Relaxed structures from a DFT study of gaseous SnMe2; name: dimethyltin

They can include metastable forms and fragments. An ion may have rearranged or come apart. Learned potentials proposed many of the starting structures.

The neutral form of SnMe2 (2 C, 6 H and 1 Sn atoms, singlet), relaxed in ωB97X-D3(BJ):
9
pbc="F F F"
Sn -1.24 0.657 -0.598
C 0.875 1.175 -0.582
H 1.091 2.117 -1.088
H 1.444 0.376 -1.07
H 1.231 1.236 0.452
C -0.912 -1.155 0.564
H -0.178 -1.789 0.057
H -1.824 -1.731 0.728
H -0.485 -0.886 1.536

The cation of SnMe2 (2 C, 6 H and 1 Sn atoms, charge +1, doublet), relaxed in ωB97X-D3(BJ):
9
pbc="F F F"
Sn -0.15 -0.825 -0.733
C -0.204 1.217 -1.344
H -0.411 1.309 -2.407
H 0.772 1.645 -1.098
H -0.983 1.703 -0.75
C 0.201 -1.232 1.331
H -0.604 -0.746 1.889
H 0.22 -2.301 1.528
H 1.16 -0.771 1.584

The anion of SnMe2 (2 C, 6 H and 1 Sn atoms, charge -1, doublet), relaxed in ωB97X-D3(BJ):
9
pbc="F F F"
Sn -1.272 0.674 -0.641
C 0.908 1.19 -0.574
H 1.116 2.123 -1.111
H 1.501 0.389 -1.031
H 1.238 1.308 0.465
C -0.923 -1.182 0.567
H -0.224 -1.847 0.045
H -1.856 -1.729 0.74
H -0.487 -0.925 1.539
